Relaxed structures from a DFT study of Gd on Ga's site in GaAlAs2 (P-4m2)

They can include metastable forms and reference structures, such as a clean host or a free molecule. Learned potentials proposed many of the starting structures, and made any amorphous part.

A periodic cell (Al12As24Ga11Gd), relaxed in r2SCAN:
48
Lattice="-4.0142 -8.0284 -5.6691 4.0142 -8.0284 5.6691 -8.0284 4.0142 5.6691" pbc="T T T"
Gd -4.01 -8.01 -5.616
Al -6.056 -5.975 -2.782
As -1.988 -8.011 -1.461
As -2.005 -12.087 -1.411
As -6.008 -8.027 -1.435
As -6.009 -3.981 -1.38
As -1.983 -3.958 -1.383
Ga -3.983 -8.013 -0.035
Ga -7.991 -4 0.032
Ga -3.993 -4.008 0.016
As -3.986 -10.014 1.369
As -0.029 -10.021 1.368
As -8.029 -6.033 1.42
As -4.014 -6.026 1.411
As -0.027 -6.035 1.379
As -8.034 -1.985 1.431
As -4.009 -2.002 1.426
As 0.011 -13.806 1.609
As 0.004 -2.223 1.599
Al 1.961 -10.066 2.774
Al -5.981 -10.017 2.773
Al -2.01 -10.041 2.822
Al -6.019 -6.025 2.827
Al -2.013 -6.024 2.828
Al -6.017 -2.004 2.832
Al -9.997 -6.063 2.887
Al -2.041 -2.054 2.894
Al -9.992 -1.936 2.893
As -5.829 -12.045 4.094
As 1.83 -8.042 4.086
As -6.035 -8.041 4.224
As -2.051 -8.037 4.226
As -6.021 -4.017 4.233
As -6.006 0.004 4.235
As -2.049 -4.054 4.285
Ga -0.047 -8.052 5.633
Ga -8.038 -8.001 5.647
Ga -8.029 -4.008 5.647
Ga -4.038 -8.029 5.652
Ga -4.043 -4.042 5.696
Ga -0.009 -4.02 5.66
Ga -8.007 -0.023 5.66
Ga -4.001 -0.006 5.66
As 0.028 -6.052 7.046
As -4.024 -6.049 7.1
As -4.017 -2.012 7.084
Al -1.966 -6.051 8.45
Al -6.059 -1.994 8.445

A periodic cell (Al12As24Ga11Gd, charge +2), relaxed in r2SCAN:
48
Lattice="-4.0142 -8.0284 -5.6691 4.0142 -8.0284 5.6691 -8.0284 4.0142 5.6691" pbc="T T T"
Gd -4.016 -8.01 -5.143
Al -6.085 -5.95 -2.789
As -5.986 -8.039 -1.474
As -2.017 -8.039 -1.507
As -2.008 -12.108 -1.387
As -1.98 -3.961 -1.393
As -6.026 -3.947 -1.378
Ga -3.99 -8.042 -0.047
Ga -8.031 -4.01 0.001
Ga -3.991 -4.01 -0.009
As -4.012 -10.032 1.39
As 0.007 -9.97 1.403
As 0.014 -6.113 1.404
As -8.015 -6.046 1.392
As -3.994 -6.033 1.369
As -8.027 -1.989 1.416
As -4.001 -2.002 1.395
As 0 -2.487 1.631
As -0.001 -13.548 1.655
Al -6.005 -10.057 2.818
Al -2.013 -10.026 2.794
Al -5.994 -6.029 2.777
Al -2.008 -6.042 2.79
Al -6.002 -2.012 2.789
Al -9.973 -6.116 2.852
Al -2.064 -2.093 2.872
Al -9.975 -1.931 2.866
As -5.998 -12.041 4.244
As -5.984 -8.019 4.2
As -2.026 -8.032 4.232
As 1.987 -8.035 4.246
As -6.002 -4.026 4.195
As -5.982 -0.025 4.21
As -2.03 -4.095 4.288
Ga -0.021 -8.017 5.621
Ga -7.993 -7.91 5.555
Ga -8.008 -4.023 5.57
Ga -7.983 -0.134 5.574
Ga -3.995 -0.027 5.639
Ga -4.013 -8.023 5.653
Ga -4.04 -4.028 5.672
Ga -0.013 -4.027 5.671
As -4.012 -6.034 7.087
As -0.015 -6.034 7.099
As -3.998 -2.022 7.079
Al -6.008 -5.997 8.479
Al -2.017 -6.009 8.508
Al -6.002 -2.04 8.477

A periodic cell (Al12As24Ga11Gd, charge -2), relaxed in r2SCAN:
48
Lattice="-4.0142 -8.0284 -5.6691 4.0142 -8.0284 5.6691 -8.0284 4.0142 5.6691" pbc="T T T"
Al -1.995 -10.063 -2.773
Al -6.019 -6.013 -2.788
Al -1.974 -5.963 -2.766
As -1.989 -12.096 -1.431
As -6.016 -8.027 -1.4
As -1.996 -8.011 -1.445
As -5.955 -3.987 -1.405
As -1.945 -3.953 -1.399
Ga -3.996 -12.055 0.002
Ga 0.002 -12.092 0.035
Ga -3.986 -7.993 -0.011
Ga -0.034 -8.03 0.008
Ga -7.942 -3.998 0.023
Ga -3.948 -4.011 0.028
Ga -8.002 -8.036 0.051
As -0.054 -10.05 1.339
As -3.984 -9.999 1.347
As -0.064 -6.015 1.341
As -8.04 -6.016 1.435
As -4.031 -6.024 1.425
As -8.031 -2.005 1.445
As -4.015 -2.013 1.445
As 0.022 -13.969 1.572
As 0.008 -2.054 1.557
Al 1.928 -10.08 2.758
Al -5.958 -9.987 2.772
Al -2.013 -10.021 2.825
Al -2.019 -6.046 2.835
Al 1.912 -6.001 2.762
Al -6.036 -6.04 2.854
Al -6.021 -1.992 2.866
Al -2.009 -2.015 2.885
As -5.721 -12.035 4.033
As 1.667 -8.051 4.009
As -6.032 -8.045 4.25
As -2.078 -8.039 4.258
As -6.04 -4.02 4.252
As -2.026 -4.044 4.255
As -5.987 0.012 4.26
Ga -0.085 -8.065 5.686
Ga -4.044 -8.03 5.706
Ga -4.024 -4.034 5.685
Ga -7.969 0.056 5.722
As 0.038 -6.063 7.05
As -4.025 -6.018 7.112
As -4.029 -2.033 7.112
Al -1.945 -6.069 8.46
Gd -4.044 -3.993 11.134

A periodic cell (Al12As24Ga11Gd, charge -1, atomic moments summing to 0.4 μB), relaxed in r2SCAN:
48
Lattice="-4.0142 -8.0284 -5.6691 4.0142 -8.0284 5.6691 -8.0284 4.0142 5.6691" pbc="T T T"
Al -1.979 -10.07 -2.773
Al -6.04 -5.997 -2.793
Al -1.966 -5.953 -2.769
As -1.995 -8.01 -1.454
As -1.995 -12.091 -1.414
As -6.003 -8.026 -1.428
As -5.995 -3.987 -1.396
As -1.96 -3.952 -1.386
Ga -7.992 -8.036 0.021
Ga -3.983 -8.005 -0.018
Ga -0.015 -8.024 -0.013
Ga -7.979 -3.997 0.027
Ga -3.979 -4.006 0.008
As -3.99 -10.015 1.362
As -0.037 -10.028 1.355
As -8.04 -6.019 1.425
As -4.024 -6.017 1.411
As -0.043 -6.03 1.367
As -8.036 -1.993 1.433
As -4.013 -2.017 1.435
As 0.02 -13.856 1.596
As 0.01 -2.172 1.584
Al 1.952 -10.068 2.768
Al -5.98 -10.01 2.774
Al -2.011 -10.033 2.822
Al -6.028 -6.027 2.831
Al -2.02 -6.036 2.831
Al 1.951 -6.005 2.771
Al -6.021 -1.999 2.842
Al -2.024 -2.034 2.885
As -5.81 -12.04 4.089
As 1.774 -8.043 4.059
As -6.027 -8.04 4.226
As -2.05 -8.04 4.238
As -6.035 -4.017 4.237
As -5.987 0.007 4.246
As -2.05 -4.049 4.267
Gd 3.988 -8.008 5.646
Ga -0.052 -8.062 5.665
Ga -8.021 -8.024 5.665
Ga -4.03 -8.029 5.67
Ga -4.045 -4.046 5.688
Ga -0.007 -4.023 5.659
Ga -7.979 -0.001 5.682
As 0.026 -6.049 7.048
As -4.024 -6.04 7.104
As -4.025 -2.029 7.091
Al -1.962 -6.053 8.46

A periodic cell (Al24As48Ga23Gd), relaxed in r2SCAN:
96
Lattice="8.0284 0 -11.3381 4.0142 12.0426 -5.6691 8.0284 4.0142 11.3381" pbc="T T T"
Al 10.03 6.016 -14.164
Al 10.017 9.992 -14.128
As 10.039 12.042 -12.771
As 14.034 12.033 -12.777
As 10.019 7.999 -12.727
Ga 8.026 4.094 -11.33
Ga 12.049 8.025 -11.331
Ga 12.038 12.043 -11.34
As 8.055 10.028 -9.952
As 16.034 14.023 -9.958
As 12.047 6.019 -9.909
As 8.027 6.065 -9.895
As 12.054 10.037 -9.919
As 8.037 2.239 -9.755
Al 6.002 2.053 -8.455
Al 6.018 6.036 -8.499
Al 10.044 6.034 -8.495
Al 6.062 10.02 -8.55
Al 14.061 10.041 -8.506
Al 10.043 10.052 -8.517
Al 10.067 2.051 -8.449
As 6.244 12.044 -7.228
As 10.062 4.049 -7.052
As 6.012 4.053 -7.065
As 6.022 8.042 -7.09
As 14.048 8.035 -7.095
As 10.023 8.054 -7.106
As 10.103 12.048 -7.086
As 14.079 12.048 -7.093
Ga 4.022 0.002 -5.675
Ga 8.033 4.022 -5.66
Ga 4.017 7.948 -5.665
Ga 8.027 8.034 -5.67
Ga 12.027 8.057 -5.698
Ga 8.114 12.044 -5.665
Ga 12.088 12.049 -5.66
Ga 16.074 12.038 -5.665
Ga 12.058 4.037 -5.641
As 4.04 2.024 -4.282
As 12.022 6.073 -4.27
As 8.029 2.008 -4.249
As 4.009 5.977 -4.229
As 8.024 6.03 -4.242
As 8.035 10.035 -4.242
As 12.048 10.039 -4.248
As 16.057 10.032 -4.243
As 16.062 14.049 -4.248
As 12.044 14.054 -4.242
As 4.02 9.806 -4.095
Al 2.05 2.027 -2.877
Al 14.015 6.056 -2.875
Al 6.025 2.008 -2.837
Al 10.037 2.007 -2.841
Al 6.022 6.019 -2.824
Al 10.03 6.032 -2.833
Al 6.05 9.984 -2.789
Al 10.044 10.034 -2.833
Al 14.05 10.04 -2.832
Al 14.053 14.053 -2.836
As 13.814 4.015 -1.584
As 1.999 4.008 -1.419
As 5.998 4.009 -1.421
As 9.973 4.016 -1.428
As 6.057 7.999 -1.374
As 10.041 8.03 -1.414
As 14.052 8.034 -1.418
As 10.039 12.044 -1.426
As 14.046 12.049 -1.424
Ga 4.001 4.013 0.004
Ga 7.991 4.014 0.004
Ga 11.957 4.015 -0.005
Gd 16.046 4.017 0.003
Ga 8.053 8.008 0.035
Ga 12.045 8.03 0.004
Ga 8.014 12.026 -0.032
Ga 12.042 12.039 0
Ga 16.049 12.042 0.001
As 4.018 2.009 1.428
As 8.033 6.005 1.445
As 12.048 6.021 1.425
As 8.034 10.038 1.418
As 12.04 10.035 1.427
As 12.045 14.05 1.421
Al 6.025 2.014 2.841
Al 6.022 6.019 2.848
Al 10.044 6.017 2.843
Al 10.033 10.037 2.837
Al 9.997 14.022 2.783
As 10.034 8.029 4.246
As 10.045 12.045 4.246
As 6.028 4.016 4.263
As 10.045 4.013 4.251
Ga 8.039 4.019 5.673
Ga 8.026 8.03 5.666
Ga 12.041 8.033 5.664
As 8.033 6.026 7.096

A periodic cell (Al12As24Ga11Gd), relaxed in HSE06:
48
Lattice="-4.0142 -8.0284 -5.6691 4.0142 -8.0284 5.6691 -8.0284 4.0142 5.6691" pbc="T T T"
Gd -4.011 -8.016 -5.62
Al -1.967 -10.08 -2.779
Al -6.052 -5.974 -2.779
Al -1.964 -5.953 -2.771
As -1.99 -8.016 -1.455
As -2.002 -12.089 -1.409
As -6.016 -8.027 -1.434
As -6.001 -3.978 -1.384
As -1.981 -3.959 -1.386
Ga -8.018 -8.034 -0.002
Ga -3.99 -8.009 -0.035
Ga -7.982 -3.996 0.024
Ga -3.99 -4.009 0.017
As -3.986 -10.014 1.362
As -0.029 -10.019 1.374
As -8.029 -6.025 1.418
As -4.014 -6.025 1.413
As -0.03 -6.035 1.379
As -8.033 -1.991 1.434
As -4.01 -2.001 1.424
As 0.014 -13.79 1.618
As 0.005 -2.244 1.615
Al 1.964 -10.065 2.772
Al -5.976 -10.013 2.768
Al -2.014 -10.037 2.82
Al -6.019 -6.026 2.826
Al -2.014 -6.026 2.828
Al -6.016 -2.004 2.834
Al -2.043 -2.056 2.896
As -5.805 -12.045 4.074
As 1.803 -8.039 4.069
As -6.034 -8.04 4.227
As -2.057 -8.037 4.227
As -6.024 -4.019 4.232
As -6.007 0.003 4.238
As -2.044 -4.055 4.283
Ga -0.056 -8.049 5.633
Ga -8.037 -7.992 5.653
Ga -4.04 -8.033 5.659
Ga -8.03 -4.01 5.651
Ga -4.041 -4.038 5.689
Ga -0.006 -4.025 5.663
Ga -8.01 -0.027 5.664
As 0.032 -6.054 7.051
As -4.022 -6.044 7.093
As -4.016 -2.014 7.084
Al -1.965 -6.055 8.446
Al -6.062 -1.99 8.441

A periodic cell (Al12As24Ga11Gd, charge -2), relaxed in HSE06:
48
Lattice="-4.0142 -8.0284 -5.6691 4.0142 -8.0284 5.6691 -8.0284 4.0142 5.6691" pbc="T T T"
Al -1.996 -10.068 -2.767
Al -6.02 -6.016 -2.792
Al -1.976 -5.959 -2.761
As -2.006 -8.011 -1.451
As -1.987 -12.099 -1.42
As -6.01 -8.023 -1.404
As -5.971 -3.988 -1.408
As -1.94 -3.949 -1.39
Ga 0.007 -12.091 0.033
Ga -3.987 -7.996 -0.005
Ga -0.037 -8.028 0
Ga -7.955 -3.993 0.022
Ga -3.957 -4.006 0.015
Ga -7.991 -8.035 0.057
As -0.05 -10.047 1.338
As -0.06 -6.018 1.347
As -3.984 -10.005 1.358
As -8.045 -6.008 1.436
As -4.028 -6.014 1.418
As -8.036 -2.002 1.445
As -4.009 -2.021 1.449
As 0.024 -13.969 1.574
As 0.01 -2.062 1.56
Al 1.933 -10.081 2.761
Al -5.967 -9.983 2.774
Al -2.008 -10.017 2.829
Al -6.034 -6.04 2.848
Al -2.021 -6.05 2.836
Al 1.922 -5.999 2.765
Al -6.022 -1.988 2.86
Al -2.003 -2.014 2.89
As -5.731 -12.035 4.028
As 1.679 -8.049 4.008
As -6.047 -4.018 4.239
As -6.029 -8.04 4.25
As -2.066 -8.037 4.263
As -2.039 -4.049 4.254
As -5.977 0.006 4.269
Ga -0.072 -8.071 5.688
Ga -4.039 -8.026 5.705
Ga -4.039 -4.042 5.68
Ga 0.008 -4.024 5.666
Ga -7.966 0.052 5.721
As 0.034 -6.058 7.048
As -4.023 -6.019 7.115
As -4.03 -2.041 7.104
Al -1.948 -6.075 8.465
Gd -4.041 -3.994 11.128

A periodic cell (Al12As24Ga11Gd, charge -1, net moment 1 μB), relaxed in HSE06:
48
Lattice="-4.0142 -8.0284 -5.6691 4.0142 -8.0284 5.6691 -8.0284 4.0142 5.6691" pbc="T T T"
Al -1.977 -10.07 -2.775
Al -6.033 -5.998 -2.791
Al -1.967 -5.96 -2.767
As -1.996 -12.09 -1.415
As -6.008 -8.027 -1.424
As -1.997 -8.015 -1.45
As -5.991 -3.985 -1.399
As -1.963 -3.957 -1.391
Ga -7.997 -8.034 0.025
Ga -3.988 -8.004 -0.018
Ga -0.018 -8.027 -0.009
Ga -7.973 -3.993 0.021
Ga -3.979 -4.007 0.01
As -3.987 -10.016 1.359
As -0.038 -10.027 1.361
As -8.036 -6.013 1.424
As -4.02 -6.017 1.414
As -0.043 -6.031 1.366
As -8.032 -1.997 1.439
As -4.011 -2.013 1.432
As 0.022 -13.836 1.603
As 0.011 -2.193 1.597
Al 1.953 -10.069 2.766
Al -5.974 -10.007 2.771
Al -2.013 -10.03 2.823
Al -6.026 -6.028 2.831
Al -2.018 -6.036 2.83
Al 1.947 -6.003 2.767
Al -6.015 -1.999 2.844
Al -2.023 -2.034 2.887
As 1.75 -8.041 4.038
As -5.787 -12.041 4.069
As -6.028 -8.038 4.229
As -2.056 -8.038 4.24
As -6.037 -4.019 4.238
As -2.046 -4.05 4.267
As -5.99 0.004 4.25
Gd 3.985 -8.012 5.642
Ga -0.058 -8.057 5.661
Ga -8.026 -8.013 5.667
Ga -4.034 -8.033 5.675
Ga -4.044 -4.04 5.685
Ga -0.005 -4.027 5.661
Ga -7.988 -0.006 5.683
As 0.03 -6.051 7.054
As -4.023 -6.035 7.098
As -4.023 -2.028 7.093
Al -1.961 -6.059 8.458

A periodic cell (Al12As24Ga11Gd), relaxed in DD-RSH-CAM:
48
Lattice="-4.0142 -8.0284 -5.6691 4.0142 -8.0284 5.6691 -8.0284 4.0142 5.6691" pbc="T T T"
Gd -4.01 -8.015 -5.618
Al -1.967 -10.08 -2.778
Al -6.056 -5.975 -2.779
Al -1.961 -5.952 -2.771
As -1.992 -8.015 -1.462
As -2 -12.089 -1.413
As -6.013 -8.027 -1.438
As -6.007 -3.978 -1.389
As -1.98 -3.958 -1.39
Ga -8.018 -8.032 -0.005
Ga -3.988 -8.01 -0.034
Ga -7.987 -3.998 0.027
Ga -3.992 -4.008 0.015
As -3.986 -10.015 1.37
As -0.029 -10.018 1.375
As -8.029 -6.028 1.426
As -4.014 -6.023 1.415
As -0.03 -6.035 1.385
As -8.033 -1.988 1.436
As -4.01 -2.003 1.432
As 0.013 -13.793 1.627
As 0.004 -2.242 1.62
Al 1.963 -10.067 2.772
Al -5.979 -10.013 2.767
Al -2.012 -10.037 2.821
Al -6.018 -6.026 2.826
Al -2.016 -6.026 2.828
Al -6.018 -2.005 2.833
Al -2.044 -2.055 2.897
As -5.808 -12.044 4.069
As 1.809 -8.039 4.063
As -6.035 -8.04 4.22
As -2.053 -8.037 4.223
As -6.022 -4.018 4.227
As -6.008 0.004 4.232
As -2.048 -4.055 4.279
Ga -0.051 -8.051 5.634
Ga -8.03 -4.008 5.649
Ga -8.035 -7.997 5.653
Ga -4.04 -8.03 5.656
Ga -4.042 -4.04 5.693
Ga -0.008 -4.022 5.661
Ga -8.008 -0.026 5.664
As 0.032 -6.052 7.051
As -4.022 -6.047 7.102
As -4.016 -2.012 7.086
Al -1.963 -6.055 8.446
Al -6.06 -1.989 8.44

A periodic cell (Al12As24Ga11Gd, charge -2), relaxed in DD-RSH-CAM:
48
Lattice="-4.0142 -8.0284 -5.6691 4.0142 -8.0284 5.6691 -8.0284 4.0142 5.6691" pbc="T T T"
Al -1.995 -10.069 -2.764
Al -6.023 -6.014 -2.788
Al -1.973 -5.958 -2.758
As -2.006 -8.011 -1.458
As -1.987 -12.1 -1.421
As -6.009 -8.023 -1.411
As -5.978 -3.986 -1.411
As -1.939 -3.947 -1.391
Ga 0.005 -12.099 0.033
Ga -3.986 -7.996 -0.008
Ga -0.036 -8.027 -0.003
Ga -7.958 -3.994 0.027
Ga -3.96 -4.005 0.013
Ga -7.992 -8.034 0.053
As -0.049 -10.049 1.34
As -3.984 -10.005 1.365
As -8.044 -6.01 1.444
As -4.028 -6.013 1.422
As -0.06 -6.015 1.353
As -8.036 -1.998 1.448
As -4.007 -2.024 1.457
As 0.024 -13.976 1.583
As 0.011 -2.056 1.566
Al 1.933 -10.083 2.762
Al -5.971 -9.981 2.775
Al -2.007 -10.018 2.83
Al -6.032 -6.038 2.85
Al -2.022 -6.049 2.837
Al 1.925 -5.997 2.765
Al -6.023 -1.989 2.861
Al -2.004 -2.017 2.895
As -5.723 -12.035 4.018
As 1.679 -8.048 4
As -6.034 -8.039 4.245
As -6.045 -4.017 4.234
As -2.064 -8.037 4.256
As -2.042 -4.052 4.253
As -5.98 0.005 4.263
Ga -0.071 -8.073 5.688
Ga -4.04 -8.024 5.701
Ga -4.042 -4.045 5.682
Ga 0.006 -4.022 5.665
Ga -7.967 0.056 5.72
As 0.036 -6.056 7.051
As -4.021 -6.022 7.122
As -4.03 -2.039 7.104
Al -1.948 -6.077 8.466
Gd -4.036 -3.993 11.111

A periodic cell (Al12As24Ga11Gd, charge -1, net moment 1 μB), relaxed in DD-RSH-CAM:
48
Lattice="-4.0142 -8.0284 -5.6691 4.0142 -8.0284 5.6691 -8.0284 4.0142 5.6691" pbc="T T T"
Al -1.976 -10.071 -2.772
Al -6.038 -5.997 -2.788
Al -1.964 -5.958 -2.765
As -1.998 -8.014 -1.457
As -1.996 -12.092 -1.418
As -6.005 -8.026 -1.429
As -5.998 -3.984 -1.402
As -1.963 -3.954 -1.393
Ga -7.996 -8.033 0.022
Ga -3.986 -8.005 -0.018
Ga -0.017 -8.025 -0.011
Ga -7.978 -3.995 0.026
Ga -3.982 -4.006 0.008
As -3.987 -10.017 1.367
As -0.038 -10.027 1.363
As -8.035 -6.016 1.431
As -4.02 -6.016 1.417
As -0.043 -6.03 1.372
As -8.031 -1.994 1.442
As -4.01 -2.015 1.439
As 0.022 -13.841 1.613
As 0.01 -2.189 1.605
Al 1.952 -10.07 2.766
Al -5.978 -10.005 2.771
Al -2.011 -10.03 2.824
Al -6.024 -6.028 2.832
Al -2.019 -6.036 2.831
Al 1.95 -6 2.766
Al -6.017 -2 2.844
Al -2.025 -2.035 2.891
As 1.753 -8.04 4.032
As -5.785 -12.041 4.06
As -6.03 -8.038 4.224
As -2.053 -8.038 4.234
As -6.036 -4.018 4.232
As -5.991 0.003 4.245
As -2.051 -4.053 4.264
Gd 3.99 -8.011 5.636
Ga -0.054 -8.06 5.661
Ga -8.026 -8.019 5.667
Ga -4.033 -8.031 5.672
Ga -4.047 -4.043 5.688
Ga -0.008 -4.026 5.659
Ga -7.987 -0.002 5.683
As 0.031 -6.05 7.055
As -4.022 -6.038 7.106
As -4.023 -2.026 7.093
Al -1.96 -6.06 8.458
